Relaxed point defects in MgS2 (Pa-3)

Each is one defect in a periodic cell, named by the atoms that it adds and removes. Nearby atoms may have rearranged, and its site needn't be the most stable one. Unless it was free, the lattice is the bulk crystal's, which may come from another functional.

One S vacancy (Mg16S31, charge -2), loosely relaxed in r2SCAN:
47
Lattice="6.1068 -6.1068 -6.1068 6.1068 6.1068 -6.1068 6.1068 -6.1068 6.1068" pbc="T T T"
S 9.678 -2.361 -8.519
S 12.791 -2.433 -6.69
S 8.632 0.658 -6.734
S 6.733 3.66 -6.672
S 8.485 -5.31 -6.503
Mg 12.119 -5.99 -6.212
Mg 15.213 -3.085 -6.124
Mg 6.194 -0.127 -5.999
Mg 8.907 -2.733 -5.82
S 9.983 -0.465 -5.619
S 15.863 -6.704 -5.492
S 5.553 2.417 -5.475
S 9.716 -6.619 -5.428
S 11.552 -3.558 -5.439
S 7.309 -1.359 -4.185
S 12.805 -6.727 -3.707
S 8.499 2.384 -3.657
S 6.765 -6.661 -3.63
S 14.606 -3.634 -3.635
Mg 15.249 -6.079 -3.063
Mg 5.948 -2.907 -3.066
Mg 9.25 -6.198 -2.956
Mg 12.123 -3.025 -2.999
Mg 9.196 -0.342 -3.05
Mg 6.009 2.935 -2.959
Mg 3.11 0.177 -2.936
S 9.736 -8.64 -2.47
S 5.561 -5.399 -2.483
S 9.764 -2.75 -2.519
S 11.582 0.562 -2.483
S 11.656 -5.553 -2.419
S 3.579 -2.385 -2.448
S 5.376 0.682 -2.358
S 12.662 -8.684 -0.833
S 8.552 0.551 -0.651
S 8.615 -5.506 -0.589
S 6.701 -2.394 -0.639
Mg 9.253 -3.02 -0.136
Mg 6.22 -6.055 -0.043
Mg 12.194 -0.004 0
Mg 3.028 -3.014 0.05
S 11.519 -9.81 0.496
S 5.498 -3.629 0.533
S 9.768 -6.74 0.639
S 8.565 -3.573 2.402
S 6.773 -6.692 2.467
Mg 6.066 -3.118 2.93

One S vacancy (Mg16S31, charge -4), loosely relaxed in r2SCAN:
47
Lattice="6.1068 -6.1068 -6.1068 6.1068 6.1068 -6.1068 6.1068 -6.1068 6.1068" pbc="T T T"
Mg 9.163 0.049 -9.161
Mg 12.243 -3.165 -8.953
S 9.715 -2.381 -8.505
S 12.94 -2.345 -6.812
S 14.621 -5.518 -6.69
S 8.649 0.583 -6.73
S 6.72 3.603 -6.658
Mg 15.174 -2.984 -6.268
Mg 11.934 -5.816 -6.15
Mg 9.106 2.966 -6.1
Mg 8.935 -2.784 -5.864
Mg 6.226 -0.17 -5.91
S 10.052 -0.498 -5.635
S 15.858 -6.639 -5.428
S 5.592 2.399 -5.382
S 10.731 -4.061 -4.875
S 7.384 -1.419 -4.166
S 6.906 -6.44 -3.737
S 14.579 -3.655 -3.709
S 12.82 -0.633 -3.692
S 8.581 2.378 -3.652
S 12.822 -6.692 -3.647
Mg 9.492 -5.712 -3.293
Mg 11.99 -3.072 -3.004
Mg 5.935 -2.856 -3.01
Mg 9.201 -0.264 -2.996
Mg 3.113 0.098 -3.016
S 9.82 -8.524 -2.599
S 5.602 -5.341 -2.531
S 3.533 -2.435 -2.479
S 11.61 0.591 -2.514
S 5.389 0.653 -2.393
S 11.781 -5.605 -2.203
S 9.78 -2.507 -2.193
S 12.708 -8.712 -0.834
S 8.718 -5.405 -0.643
S 6.674 -2.343 -0.579
S 2.308 0.533 -0.636
Mg 6.331 -6.161 -0.177
Mg 9.246 -2.984 0.041
Mg 12.167 -0.033 -0.045
S 11.49 -9.8 0.453
S 5.517 -3.692 0.513
S 3.486 -0.771 0.481
S 9.792 -6.7 0.599
S 8.565 -3.581 2.438
Mg 6.063 -3.092 2.903

One S vacancy (Mg16S31, charge -3, atomic moments summing to 0.6 μB), loosely relaxed in r2SCAN:
47
Lattice="6.1068 -6.1068 -6.1068 6.1068 6.1068 -6.1068 6.1068 -6.1068 6.1068" pbc="T T T"
Mg 12.168 -3.171 -9
S 9.697 -2.363 -8.517
S 12.941 -2.303 -6.838
S 8.633 0.647 -6.735
S 6.723 3.645 -6.675
S 8.462 -5.396 -6.571
Mg 12.047 -5.9 -6.174
Mg 15.177 -3.04 -6.171
Mg 9.123 3.065 -6.069
Mg 6.208 -0.142 -5.979
Mg 8.975 -2.796 -5.824
S 10.004 -0.475 -5.642
S 9.663 -6.699 -5.459
S 15.854 -6.672 -5.469
S 5.578 2.417 -5.432
S 11.279 -3.705 -5.27
S 7.352 -1.396 -4.197
S 12.794 -6.713 -3.683
S 6.784 -6.571 -3.695
S 14.591 -3.633 -3.654
S 8.531 2.368 -3.667
Mg 15.245 -6.065 -3.057
Mg 9.252 -6.202 -2.968
Mg 12.053 -3.06 -3.025
Mg 5.946 -2.871 -3.04
Mg 9.201 -0.329 -3.035
Mg 3.107 0.15 -2.953
S 9.796 -8.645 -2.524
S 5.565 -5.366 -2.509
S 3.563 -2.395 -2.455
S 11.591 0.57 -2.497
S 11.647 -5.587 -2.354
S 9.759 -2.666 -2.374
S 5.383 0.654 -2.381
S 12.689 -8.696 -0.838
S 8.668 -5.448 -0.587
S 6.686 -2.361 -0.611
S 8.531 0.565 -0.633
Mg 6.263 -6.105 -0.101
Mg 9.259 -2.995 -0.052
Mg 12.176 0 -0.027
S 11.498 -9.796 0.471
S 5.504 -3.652 0.521
S 9.786 -6.72 0.637
S 8.575 -3.574 2.412
S 6.757 -6.712 2.453
Mg 6.084 -3.117 2.913

One S vacancy (Mg16S31, charge -5, atomic moments summing to 0.6 μB), relaxed in r2SCAN:
47
Lattice="6.1068 -6.1068 -6.1068 6.1068 6.1068 -6.1068 6.1068 -6.1068 6.1068" pbc="T T T"
Mg 12.232 -3.139 -8.96
S 9.704 -2.386 -8.513
S 12.935 -2.363 -6.795
S 14.604 -5.477 -6.659
S 8.633 0.557 -6.713
S 6.757 3.569 -6.63
Mg 11.917 -5.798 -6.116
Mg 9.125 2.935 -6.07
Mg 8.947 -2.769 -5.867
Mg 6.185 -0.231 -5.855
S 10.085 -0.49 -5.644
S 15.822 -6.638 -5.421
S 5.576 2.382 -5.393
S 10.688 -4.06 -4.821
S 7.437 -1.459 -4.135
S 6.793 -6.535 -3.763
S 14.561 -3.659 -3.671
S 12.812 -6.685 -3.642
S 8.584 2.365 -3.639
Mg 9.435 -5.71 -3.238
Mg 15.246 -6.064 -3.052
Mg 5.893 -2.865 -3.055
Mg 3.168 0.057 -3.061
Mg 12.028 -3.056 -3.003
Mg 9.217 -0.182 -3
S 9.827 -8.546 -2.58
S 5.515 -5.375 -2.588
S 3.519 -2.483 -2.406
S 5.413 0.676 -2.357
S 11.772 -5.623 -2.179
S 9.925 -2.311 -2.168
S 8.556 -5.22 -0.931
S 12.727 -8.734 -0.825
S 6.622 -2.271 -0.611
S 2.31 0.493 -0.644
Mg 6.389 -6.137 -0.246
Mg 9.099 -9.019 -0.105
Mg 12.143 -0.092 -0.086
Mg 9.2 -3.005 -0.048
S 11.538 -9.87 0.445
S 5.535 -3.665 0.499
S 3.478 -0.785 0.515
S 9.933 -6.841 0.761
S 6.739 -6.712 2.381
S 8.579 -3.594 2.414
Mg 6.09 -3.077 2.894
S 5.554 -5.472 3.564

One interstitial Mg atom (Mg17S32, charge +2), loosely relaxed in r2SCAN:
49
Lattice="6.1068 -6.1068 -6.1068 6.1068 6.1068 -6.1068 6.1068 -6.1068 6.1068" pbc="T T T"
S 9.797 -2.424 -8.633
S 6.752 -2.468 -6.699
S 12.782 -2.433 -6.745
S 8.559 0.609 -6.703
S 6.734 3.556 -6.726
Mg 9.337 -2.907 -6.227
Mg 12.212 -6.097 -6.094
Mg 15.16 -3.039 -6.118
Mg 6.122 -0.003 -6.096
S 9.759 -6.708 -5.472
S 15.756 -6.723 -5.481
S 11.616 -3.653 -5.518
S 9.784 -0.565 -5.496
Mg 7.37 -4.788 -4.916
S 6.701 -6.695 -3.67
S 12.823 -6.704 -3.653
S 14.676 -3.657 -3.667
S 6.701 -0.61 -3.654
S 12.825 -0.616 -3.683
S 8.551 2.465 -3.661
S 8.653 -3.616 -3.482
Mg 12.234 -9.136 -3.072
Mg 12.252 -3.076 -3.086
Mg 9.123 0.041 -3.081
Mg 6.108 2.965 -3.059
Mg 15.242 -6.079 -3.03
Mg 9.294 -6.189 -2.909
Mg 6.005 -2.91 -2.894
S 5.504 -5.458 -2.469
S 9.779 -8.606 -2.425
S 11.653 -5.495 -2.427
S 3.593 -2.418 -2.432
S 9.839 -2.361 -2.39
S 5.482 0.575 -2.446
S 8.564 -5.517 -0.596
S 6.718 -2.426 -0.552
S 2.497 0.589 -0.648
S 8.524 0.616 -0.62
Mg 11.861 -0.354 -0.32
Mg 6.12 -6.089 -0.002
Mg 3.081 -3.074 0.02
Mg 9.14 -3.086 0.029
S 11.556 -9.73 0.585
S 9.775 -6.744 0.575
S 5.511 -3.66 0.612
S 11.598 -3.687 0.607
S 8.557 -3.665 2.458
Mg 9.174 -6.112 2.951
S 5.491 -5.489 3.569

One interstitial Mg atom (Mg17S32, charge +1, atomic moments summing to 0.6 μB), loosely relaxed in r2SCAN:
49
Lattice="6.1068 -6.1068 -6.1068 6.1068 6.1068 -6.1068 6.1068 -6.1068 6.1068" pbc="T T T"
S 12.813 -0.701 -9.606
Mg 9.157 0.055 -9.042
S 9.785 -2.423 -8.541
S 14.664 -5.464 -6.686
S 6.729 -2.401 -6.704
S 12.8 -2.429 -6.703
S 8.584 0.644 -6.65
S 6.848 3.554 -6.657
Mg 12.236 -6.082 -6.087
Mg 9.235 -3 -6.083
Mg 15.193 -3.003 -6.115
Mg 6.129 0.024 -6.087
S 9.807 -6.7 -5.487
S 11.632 -3.642 -5.477
S 9.794 -0.585 -5.484
S 5.53 2.45 -5.47
S 15.76 -6.658 -5.365
Mg 7.044 -5.178 -5.169
S 8.448 -3.768 -3.768
S 12.854 -6.646 -3.633
S 14.692 -3.63 -3.638
S 6.736 -0.582 -3.645
S 8.577 2.481 -3.635
Mg 12.269 -9.036 -3.062
Mg 12.234 -3.08 -3.06
Mg 9.152 0.023 -3.089
Mg 9.215 -6.08 -2.976
Mg 6.133 -2.977 -3.004
Mg 6.098 2.98 -3.006
S 9.789 -8.537 -2.431
S 5.514 -5.482 -2.408
S 11.631 -5.475 -2.422
S 3.676 -2.426 -2.428
S 5.512 0.589 -2.434
S 9.924 -2.285 -2.292
Mg 11.333 -0.867 -0.887
S 2.603 0.601 -0.7
S 8.573 -5.472 -0.581
S 6.735 -2.415 -0.589
Mg 6.13 -6.082 0.02
Mg 3.174 -3.055 0.049
Mg 9.133 -3.056 0.018
S 11.519 -9.613 0.591
S 9.782 -6.702 0.585
S 5.567 -3.628 0.636
S 6.746 -6.683 2.446
S 8.582 -3.634 2.476
Mg 9.209 -6.112 2.976
S 5.554 -5.355 3.536

One interstitial S atom (Mg16S33, charge +2), relaxed in r2SCAN:
49
Lattice="6.1068 -6.1068 -6.1068 6.1068 6.1068 -6.1068 6.1068 -6.1068 6.1068" pbc="T T T"
S 12.769 -0.622 -9.754
S 9.739 -2.45 -8.478
S 11.562 0.572 -8.544
S 13.039 -2.277 -6.842
S 14.642 -5.502 -6.705
S 8.508 0.549 -6.733
S 6.71 3.639 -6.59
Mg 18.194 -6.137 -6.06
Mg 9.151 2.901 -6.147
Mg 8.819 -2.847 -6.02
S 10.727 -4.451 -5.91
S 9.763 -0.574 -5.519
S 11.788 -2.906 -5.393
S 12.777 -6.71 -3.701
S 14.635 -3.677 -3.664
S 6.72 -0.658 -3.72
S 8.547 2.43 -3.662
S 8.473 -3.664 -3.612
Mg 15.233 -6.116 -3.067
Mg 6.059 -3.077 -3.052
Mg 3.105 -0.049 -3.083
Mg 6.074 3.01 -3.09
Mg 9.1 -6.107 -3.015
Mg 9.141 -0.02 -3.043
Mg 12.279 -3.024 -2.817
S 9.749 -8.569 -2.473
S 11.578 -5.486 -2.507
S 9.747 -2.463 -2.474
S 5.562 0.528 -2.461
S 3.628 -2.495 -2.45
S 11.598 0.602 -2.425
S 12.666 -8.554 -0.642
S 8.585 -5.47 -0.575
S 6.733 -2.585 -0.627
S 2.337 0.344 -0.647
Mg 6.226 -0.268 -0.124
Mg 9.247 -9.185 0.011
Mg 12.152 -6.109 -0.02
Mg 6.156 -5.992 0.009
Mg 9.176 -3.07 0.022
S 11.588 -9.802 0.624
S 9.756 -6.715 0.603
S 5.481 -3.669 0.625
S 11.567 -3.697 0.63
S 3.495 -0.747 0.607
S 9.702 -0.625 0.612
S 6.736 -6.682 2.492
S 8.571 -3.686 2.549
Mg 6.083 -3.075 3.037

One interstitial S atom (Mg16S33, charge -2), loosely relaxed in r2SCAN:
49
Lattice="6.1068 -6.1068 -6.1068 6.1068 6.1068 -6.1068 6.1068 -6.1068 6.1068" pbc="T T T"
Mg 12.229 -3.045 -9.119
S 9.788 -2.415 -8.599
S 11.563 0.626 -8.565
S 13.005 -2.157 -6.868
S 8.537 0.59 -6.705
S 6.736 3.674 -6.698
Mg 8.866 -3.142 -6.187
S 10.593 -4.874 -5.756
S 9.714 -0.719 -5.578
S 15.905 -6.679 -5.52
S 5.51 2.504 -5.484
S 12.16 -3.454 -5.448
S 6.698 -6.644 -3.679
S 6.644 -0.608 -3.708
S 12.71 -0.629 -3.701
S 8.43 -3.728 -3.599
S 14.678 -3.605 -3.615
S 8.557 2.418 -3.599
S 12.879 -6.793 -3.527
Mg 9.014 -0.079 -3.158
Mg 15.265 -6.085 -3.056
Mg 9.211 -6.216 -3.031
Mg 6.043 -3.034 -3.034
Mg 12.231 -3.016 -2.995
Mg 2.995 0.09 -2.971
S 11.328 0.445 -2.585
S 9.712 -2.476 -2.527
S 9.868 -8.702 -2.392
S 11.649 -5.495 -2.444
S 3.651 -2.401 -2.383
S 5.54 0.548 -2.32
S 1.784 1.062 -1.165
S 8.601 -5.437 -0.612
S 6.723 -2.581 -0.59
S 8.536 0.562 -0.62
S 12.609 -8.358 -0.505
Mg 9.232 -2.992 -0.091
Mg 9.139 -9.137 0
Mg 6.091 -6.059 -0.014
Mg 12.123 -5.999 0.035
Mg 3.088 -3.084 0.058
Mg 6.223 -0.289 0.117
S 11.515 -9.682 0.665
S 9.715 -6.641 0.672
S 5.562 -3.74 0.691
S 3.586 -0.871 0.847
S 8.681 -3.539 2.255
Mg 6.345 -3.401 3.33
Mg 6.094 -6.059 6.057

One interstitial S atom (Mg16S33, charge -4), loosely relaxed in r2SCAN:
49
Lattice="6.1068 -6.1068 -6.1068 6.1068 6.1068 -6.1068 6.1068 -6.1068 6.1068" pbc="T T T"
S 12.529 -1.004 -9.581
Mg 9.133 -0.089 -9.084
S 9.631 -2.551 -8.458
S 11.513 0.374 -8.422
S 12.873 -2.667 -6.755
S 8.605 0.623 -6.671
S 6.799 3.618 -6.657
Mg 15.469 -3.373 -6.552
Mg 8.949 -3.223 -5.997
Mg 12.34 -0.158 -6.049
S 11.601 -3.733 -5.492
S 9.775 -0.616 -5.467
S 5.528 2.437 -5.491
S 15.842 -6.746 -5.379
S 7.266 -4.663 -4.818
S 14.767 -3.83 -3.712
S 8.531 2.511 -3.703
S 12.781 -6.717 -3.633
S 6.984 -0.5 -3.63
S 8.893 -3.299 -3.429
Mg 8.788 -5.877 -3.263
Mg 6.311 -3.21 -3.105
Mg 12.373 -2.981 -3.14
Mg 12.108 -9.134 -2.997
Mg 9.366 0.112 -2.937
Mg 5.974 2.819 -2.934
S 9.612 -8.247 -2.665
S 11.593 -5.428 -2.511
S 3.757 -2.644 -2.488
S 5.476 0.427 -2.513
S 10.132 -2.174 -2.179
S 2.703 0.412 -1.051
S 8.463 -5.309 -0.741
S 12.772 -8.286 -0.634
S 6.671 -2.47 -0.6
S 8.379 0.415 -0.45
Mg 12.282 -0.079 -0.163
Mg 12.233 -6.003 -0.022
Mg 3.128 -3.099 -0.008
Mg 9.16 -3.031 0.016
Mg 6.001 -0.073 0.041
S 9.818 -6.735 0.273
S 3.636 -0.662 0.472
S 5.526 -3.722 0.618
S 11.324 -8.709 0.778
S 6.875 -6.865 2.285
S 8.467 -3.724 2.477
Mg 9.192 -6.429 2.695
S 5.052 -4.867 4.303

One interstitial S atom (Mg16S33, charge +1, atomic moments summing to 0.7 μB), loosely relaxed in r2SCAN:
49
Lattice="6.1068 -6.1068 -6.1068 6.1068 6.1068 -6.1068 6.1068 -6.1068 6.1068" pbc="T T T"
S 12.763 -0.616 -9.759
S 11.56 0.586 -8.556
S 9.726 -2.459 -8.513
S 13.058 -2.253 -6.859
S 8.493 0.566 -6.733
S 6.686 3.648 -6.599
Mg 8.872 -3.021 -6.103
Mg 9.118 2.931 -6.122
S 10.864 -4.446 -5.742
S 9.733 -0.626 -5.556
S 11.851 -2.819 -5.331
S 12.789 -6.726 -3.677
S 14.653 -3.677 -3.66
S 6.704 -0.651 -3.704
S 8.463 -3.672 -3.615
S 8.532 2.413 -3.648
Mg 15.234 -6.13 -3.051
Mg 6.052 -3.072 -3.057
Mg 3.084 -0.013 -3.056
Mg 9.143 -0.035 -3.077
Mg 6.056 3.016 -3.074
Mg 9.111 -6.114 -3.05
Mg 12.303 -3.04 -2.825
S 9.753 -8.574 -2.485
S 11.585 -5.505 -2.484
S 9.751 -2.475 -2.488
S 3.63 -2.481 -2.439
S 5.543 0.54 -2.448
S 11.579 0.615 -2.437
S 12.692 -8.56 -0.634
S 8.591 -5.467 -0.593
S 6.718 -2.579 -0.629
S 2.31 0.412 -0.633
S 8.527 0.592 -0.607
Mg 6.194 -0.264 -0.092
Mg 9.233 -9.177 -0.004
Mg 12.161 -6.117 -0.012
Mg 6.136 -6.006 -0.006
Mg 9.174 -3.069 0.01
Mg 12.103 -0.029 0.029
S 11.58 -9.796 0.616
S 9.751 -6.707 0.609
S 5.471 -3.676 0.619
S 11.564 -3.701 0.631
S 3.475 -0.759 0.6
S 9.707 -0.624 0.61
S 6.742 -6.654 2.503
S 8.555 -3.678 2.481
Mg 6.088 -3.076 3.035

One interstitial S atom (Mg16S33, charge -1, atomic moments summing to 0.7 μB), relaxed in r2SCAN:
49
Lattice="6.1068 -6.1068 -6.1068 6.1068 6.1068 -6.1068 6.1068 -6.1068 6.1068" pbc="T T T"
S 12.773 -0.613 -9.756
Mg 12.161 -3.085 -9.11
S 9.694 -2.407 -8.593
S 11.574 0.602 -8.556
S 13.039 -2.199 -6.819
S 8.525 0.561 -6.716
S 6.694 3.658 -6.62
Mg 8.786 -3.015 -6.179
Mg 9.13 2.953 -6.055
S 10.738 -4.336 -5.986
S 9.728 -0.674 -5.534
S 12.377 -3.453 -5.325
S 6.686 -0.637 -3.722
S 12.834 -6.707 -3.626
S 8.468 -3.693 -3.625
S 14.706 -3.6 -3.6
S 12.774 -0.578 -3.634
S 8.51 2.384 -3.595
Mg 9.171 -6.171 -3.122
Mg 15.258 -6.083 -3.08
Mg 9.095 -0.047 -3.072
Mg 6.075 -3.048 -3.044
Mg 3.017 0.052 -2.959
Mg 12.241 -2.961 -2.879
S 11.607 -5.465 -2.483
S 9.725 -2.475 -2.484
S 11.501 0.608 -2.492
S 9.778 -8.651 -2.433
S 3.692 -2.427 -2.37
S 5.552 0.552 -2.397
S 12.604 -8.482 -0.652
S 2.174 0.689 -0.745
S 8.604 -5.473 -0.626
S 6.715 -2.553 -0.604
S 8.501 0.53 -0.618
Mg 9.197 -9.188 -0.01
Mg 6.124 -6.076 0.005
Mg 12.138 -6.068 0.004
Mg 9.171 -3.049 -0.016
Mg 5.952 -0.277 0.035
Mg 12.179 0.021 -0.022
S 11.553 -9.75 0.62
S 9.735 -6.674 0.648
S 5.526 -3.753 0.606
S 11.571 -3.67 0.64
S 9.761 -0.608 0.589
S 3.655 -0.982 0.785
S 8.529 -3.614 2.386
Mg 6.076 -3.088 3.013

One interstitial S atom (Mg16S33, charge -3, atomic moments summing to 0.6 μB), loosely relaxed in r2SCAN:
49
Lattice="6.1068 -6.1068 -6.1068 6.1068 6.1068 -6.1068 6.1068 -6.1068 6.1068" pbc="T T T"
S 12.78 -0.81 -9.348
Mg 9.205 -0.057 -9.171
S 9.755 -2.477 -8.56
S 11.534 0.406 -8.253
S 6.872 -2.223 -6.813
S 12.845 -2.564 -6.692
S 8.62 0.625 -6.658
S 6.763 3.55 -6.744
S 14.429 -5.613 -6.576
Mg 9.215 -3.01 -6.102
Mg 6.145 0.068 -6.054
Mg 12.075 -6.154 -6.04
S 9.653 -6.657 -5.499
S 11.616 -3.704 -5.453
S 5.605 -3.166 -5.465
S 5.498 2.476 -5.486
S 9.788 -0.57 -5.406
S 6.382 -4.98 -5.011
S 14.835 -3.791 -3.726
S 8.582 -3.549 -3.676
S 8.496 2.595 -3.714
S 12.803 -6.686 -3.628
S 6.863 -0.575 -3.603
Mg 12.347 -3.081 -3.118
Mg 12.142 -9.099 -3.034
Mg 8.984 -5.917 -2.983
Mg 6.066 2.945 -2.975
Mg 6.179 -3.27 -2.939
Mg 9.182 0.093 -2.948
S 9.651 -8.262 -2.631
S 5.511 0.529 -2.472
S 11.605 -5.466 -2.438
S 3.758 -2.593 -2.449
S 9.86 -2.386 -2.443
S 2.778 0.669 -0.905
S 8.418 -5.295 -0.66
S 6.614 -2.427 -0.568
Mg 9.341 -9.338 -0.312
Mg 3.099 -3.057 0.005
Mg 9.098 -3.054 -0.024
Mg 6.268 -6.196 0.229
S 10.025 -6.947 0.555
S 9.625 -0.702 0.618
S 5.489 -3.667 0.674
S 6.944 -6.906 2.513
S 8.53 -3.713 2.498
Mg 9.292 -6.321 2.789
S 4.897 -4.828 4.101
Mg 6.492 -6.237 4.964

One interstitial S atom (Mg16S33, charge -5, atomic moments summing to 0.7 μB), loosely relaxed in r2SCAN:
49
Lattice="6.1068 -6.1068 -6.1068 6.1068 6.1068 -6.1068 6.1068 -6.1068 6.1068" pbc="T T T"
S 12.519 -1.031 -9.58
Mg 9.124 -0.071 -9.09
S 9.592 -2.524 -8.448
S 11.509 0.375 -8.442
S 12.85 -2.679 -6.786
S 6.969 3.744 -6.848
S 8.597 0.639 -6.666
Mg 15.452 -3.348 -6.533
Mg 12.33 -0.153 -6.089
Mg 8.956 -3.207 -5.995
S 11.628 -3.716 -5.453
S 9.779 -0.609 -5.479
S 15.825 -6.771 -5.379
S 5.321 2.299 -5.303
S 7.248 -4.686 -4.859
S 14.803 -3.804 -3.736
S 8.528 2.508 -3.729
S 12.782 -6.707 -3.614
S 7.005 -0.525 -3.604
S 8.894 -3.322 -3.443
Mg 8.764 -5.896 -3.28
Mg 6.344 -3.199 -3.118
Mg 12.424 -2.917 -3.092
Mg 12.082 -9.127 -2.979
Mg 5.9 2.766 -2.962
Mg 9.366 0.109 -2.934
S 9.608 -8.262 -2.676
S 11.601 -5.404 -2.504
S 3.822 -2.629 -2.528
S 5.48 0.349 -2.448
S 10.111 -2.198 -2.179
S 2.856 0.515 -1.045
S 8.444 -5.358 -0.77
S 12.771 -8.25 -0.633
S 6.695 -2.48 -0.581
S 8.382 0.426 -0.438
Mg 12.283 -0.146 -0.185
Mg 3.098 -3.048 -0.051
Mg 12.195 -5.949 0.007
Mg 9.183 -3.108 0.064
Mg 6.023 -0.07 0.067
S 9.799 -6.827 0.251
S 3.671 -0.629 0.492
S 5.503 -3.71 0.61
S 11.34 -8.711 0.776
S 6.885 -6.814 2.231
S 8.391 -3.735 2.557
Mg 9.205 -6.412 2.686
S 5.045 -4.873 4.319

Mg in place of one S atom (Mg17S31, charge +2), relaxed in r2SCAN:
48
Lattice="6.1068 -6.1068 -6.1068 6.1068 6.1068 -6.1068 6.1068 -6.1068 6.1068" pbc="T T T"
S 9.882 -2.359 -8.771
S 12.844 -2.401 -6.744
S 8.6 0.653 -6.727
S 6.848 -2.418 -6.645
S 8.606 -5.319 -6.472
Mg 9.463 -2.804 -6.445
Mg 12.273 -6.079 -6.063
Mg 6.157 0.056 -6.077
Mg 15.215 -3.074 -6.023
Mg 9.127 3.07 -6.028
S 11.648 -3.633 -5.562
S 9.812 -0.541 -5.527
S 9.8 -6.653 -5.371
S 5.742 -3.613 -5.319
Mg 7.916 -4.303 -4.293
S 12.869 -6.729 -3.62
S 6.897 -6.485 -3.611
S 14.595 -3.612 -3.618
S 6.656 -0.574 -3.631
S 12.812 -0.638 -3.623
S 8.597 2.376 -3.609
Mg 15.287 -6.029 -3.09
Mg 12.019 -3.052 -3.077
Mg 9.14 -0.197 -3.052
Mg 6.19 2.998 -3.07
S 9.35 -2.868 -2.87
Mg 9.419 -6.456 -2.755
Mg 5.769 -2.755 -2.8
S 11.583 0.579 -2.458
S 11.677 -5.526 -2.41
S 5.573 -5.37 -2.421
S 3.444 -2.333 -2.361
S 5.47 0.625 -2.404
S 9.86 -8.78 -2.332
S 8.588 -5.563 -0.573
S 12.793 -2.457 -0.637
S 8.592 0.595 -0.631
S 6.693 -2.409 -0.54
Mg 9.168 -3.079 -0.199
Mg 12.144 -0.072 -0.073
Mg 6.143 -6.064 0.057
S 9.815 -6.749 0.625
S 5.493 -3.623 0.65
S 11.584 -3.627 0.595
S 9.759 -0.641 0.576
S 8.611 -3.622 2.378
Mg 9.147 -6.027 2.997
Mg 6.194 -3.093 3.069

Mg in place of one S atom (Mg17S31, charge -2), loosely relaxed in r2SCAN:
48
Lattice="6.1068 -6.1068 -6.1068 6.1068 6.1068 -6.1068 6.1068 -6.1068 6.1068" pbc="T T T"
S 12.786 -0.696 -9.794
S 9.732 -2.397 -8.57
S 12.841 -2.477 -6.698
S 8.627 0.578 -6.721
S 6.786 3.578 -6.625
S 8.509 -5.385 -6.504
Mg 12.153 -5.965 -6.136
Mg 9.044 -2.803 -6.087
Mg 6.169 -0.221 -6.123
Mg 9.148 2.993 -5.986
S 10.055 -0.499 -5.655
S 15.872 -6.72 -5.471
S 5.599 2.309 -5.467
S 9.752 -6.679 -5.431
S 11.567 -3.565 -5.442
S 7.536 -1.577 -4.168
S 12.828 -6.725 -3.706
S 14.609 -3.66 -3.587
S 8.526 2.283 -3.622
Mg 5.336 -1.584 -3.464
Mg 15.282 -6.078 -3.076
Mg 9.215 -6.427 -2.962
Mg 12.204 -3.051 -2.989
Mg 9.307 -0.222 -3.049
Mg 3.021 0.135 -2.999
Mg 6.041 2.896 -2.985
S 5.515 -5.421 -2.633
Mg 7.673 -3.438 -2.577
S 9.782 -8.759 -2.44
S 11.614 -5.59 -2.446
S 3.451 -2.457 -2.261
S 9.959 -2.491 -2.346
S 5.372 0.604 -2.33
S 8.401 -5.178 -1.105
S 12.722 -8.73 -0.864
S 6.677 -2.275 -0.584
S 8.581 0.567 -0.609
Mg 6.292 -6.029 -0.23
Mg 9.339 -3.092 -0.04
Mg 12.203 -0.083 -0.023
Mg 9.24 -9.143 0.092
S 11.648 -9.896 0.486
S 5.536 -3.634 0.5
S 10.048 -6.932 0.893
S 6.778 -6.703 2.371
S 8.585 -3.606 2.388
Mg 6.113 -3.124 2.892
S 5.576 -5.522 3.594

Mg in place of one S atom (Mg17S31, charge -4), relaxed in r2SCAN:
48
Lattice="6.1068 -6.1068 -6.1068 6.1068 6.1068 -6.1068 6.1068 -6.1068 6.1068" pbc="T T T"
S 12.677 -0.587 -9.934
Mg 12.213 -3.113 -8.983
S 9.708 -2.352 -8.664
S 11.464 0.611 -8.734
S 13.045 -2.218 -6.891
S 8.563 0.54 -6.653
S 14.54 -5.429 -6.642
S 6.848 3.512 -6.568
Mg 9.1 -2.938 -6.329
Mg 11.913 -5.807 -6.055
Mg 9.191 2.923 -6.024
Mg 6.157 -0.283 -5.839
S 10.034 -0.573 -5.678
S 15.718 -6.575 -5.365
S 5.581 2.328 -5.414
S 10.748 -3.843 -4.849
S 7.493 -1.607 -3.974
S 12.732 -6.652 -3.652
S 14.554 -3.643 -3.624
S 8.572 2.312 -3.647
Mg 9.003 -3.35 -3.251
Mg 5.783 -2.98 -3.057
Mg 3.235 0.014 -3.092
Mg 15.116 -6.044 -3.019
Mg 12.179 -3.016 -2.981
Mg 9.246 -0.069 -3.037
Mg 9.116 -6.517 -2.925
S 9.896 -8.779 -2.503
S 3.494 -2.492 -2.329
S 5.413 0.733 -2.284
S 11.587 -5.668 -2.21
S 10.28 -1.95 -1.936
S 8.33 -4.81 -1.473
S 12.742 -8.718 -0.79
S 6.546 -2.183 -0.615
S 2.302 0.499 -0.578
Mg 6.39 -6.044 -0.299
Mg 12.05 -0.169 -0.185
Mg 9.125 -9.007 0.017
Mg 9.202 -2.964 -0.03
S 11.598 -9.934 0.455
S 5.565 -3.649 0.498
S 3.488 -0.723 0.633
S 9.983 -6.871 0.798
S 6.814 -6.644 2.315
S 8.589 -3.639 2.355
Mg 6.185 -3.039 2.866
S 5.649 -5.38 3.486
